Relaxed structures: I-42d CaGeN2(001) on Cm InGa3N4(010) [wurtzite (11-20)]

2 cells of CaGeN2(001) on 1 of InGa3N4(010), with [100] along [001]; the film is strained by +4.5% and −1.9% in the plane and −1.4% along its normal. The learned potential PET-MAD placed the film on the substrate, for up to three pairs of terminations. DFT then relaxed up to 6 Å on each side of the interface, with the rest of the substrate held and the rest of the film rigid, and the same atoms of each slab alone.

The strained slab of I-42d CaGeN2(001) alone (22 Ca, 22 Ge and 44 N atoms), relaxed in r2SCAN+rVV10:
88
Lattice="5.6767 0 0 0.0513 10.6655 0 0 0 32" pbc="T T F"
N 2.638 3.689 6.79
N 2.663 9.021 6.79
Ca 3.415 0.367 7.141
Ca 3.441 5.699 7.141
Ge 1.095 3.155 7.396
Ge 1.121 8.488 7.396
N 5.393 4.18 8.057
N 5.419 9.513 8.057
N 1.501 1.57 8.228
N 1.527 6.903 8.229
Ge 0.511 0.229 9.008
Ca 3.477 3.044 9.039
Ge 0.537 5.561 9.008
Ca 3.502 8.377 9.039
N 4.687 1.107 9.731
N 4.712 6.439 9.731
N 1.866 4.672 10.013
N 1.891 10.004 10.013
Ge 3.334 0.239 10.734
Ca 0.566 2.851 10.714
Ge 3.36 5.572 10.734
Ca 0.592 8.184 10.714
N 4.353 4.215 11.556
N 4.378 9.548 11.556
N 2.448 1.556 11.672
N 2.474 6.889 11.672
Ca 0.57 0.228 12.501
Ge 3.423 2.894 12.495
Ca 0.596 5.561 12.501
Ge 3.449 8.227 12.495
N 4.838 1.985 13.364
N 2.008 3.803 13.365
N 4.863 7.317 13.364
N 2.034 9.135 13.365
Ca 3.41 0.227 14.198
Ge 0.583 2.893 14.22
Ca 3.435 5.559 14.198
Ge 0.608 8.225 14.22
N 1.531 1.56 15.104
N 5.316 4.226 15.107
N 1.557 6.893 15.104
N 5.341 9.559 15.107
Ge 0.572 0.228 15.978
Ca 3.421 2.894 15.984
Ge 0.598 5.561 15.978
Ca 3.447 8.227 15.984
N 4.833 1.136 16.849
N 2.012 4.651 16.848
N 4.859 6.469 16.849
N 2.038 9.984 16.848
Ge 3.408 0.226 17.704
Ca 0.584 2.893 17.682
Ge 3.434 5.559 17.704
Ca 0.61 8.226 17.682
N 2.464 1.56 18.591
N 4.382 4.227 18.588
N 2.49 6.893 18.591
N 4.408 9.559 18.588
Ca 0.57 0.228 19.468
Ge 3.423 2.894 19.462
Ca 0.596 5.561 19.468
Ge 3.449 8.227 19.462
N 4.835 1.988 20.343
N 2.008 3.809 20.313
N 4.861 7.321 20.343
N 2.033 9.142 20.313
Ca 3.406 0.225 21.155
Ge 0.587 2.912 21.18
Ca 3.432 5.558 21.155
Ge 0.613 8.245 21.18
N 5.34 4.278 22.018
N 5.365 9.611 22.018
N 1.51 1.606 22.117
N 1.536 6.938 22.117
Ge 0.573 0.25 22.953
Ca 3.463 2.831 22.965
Ge 0.599 5.583 22.953
Ca 3.489 8.163 22.965
N 4.785 1.072 23.824
N 4.811 6.405 23.824
N 1.987 4.739 23.874
N 2.013 10.071 23.874
Ge 3.666 5.158 24.585
Ge 3.692 10.49 24.585
Ca 0.544 2.894 24.806
Ca 0.57 8.227 24.806
N 4.208 3.644 25.228
N 4.234 8.977 25.228
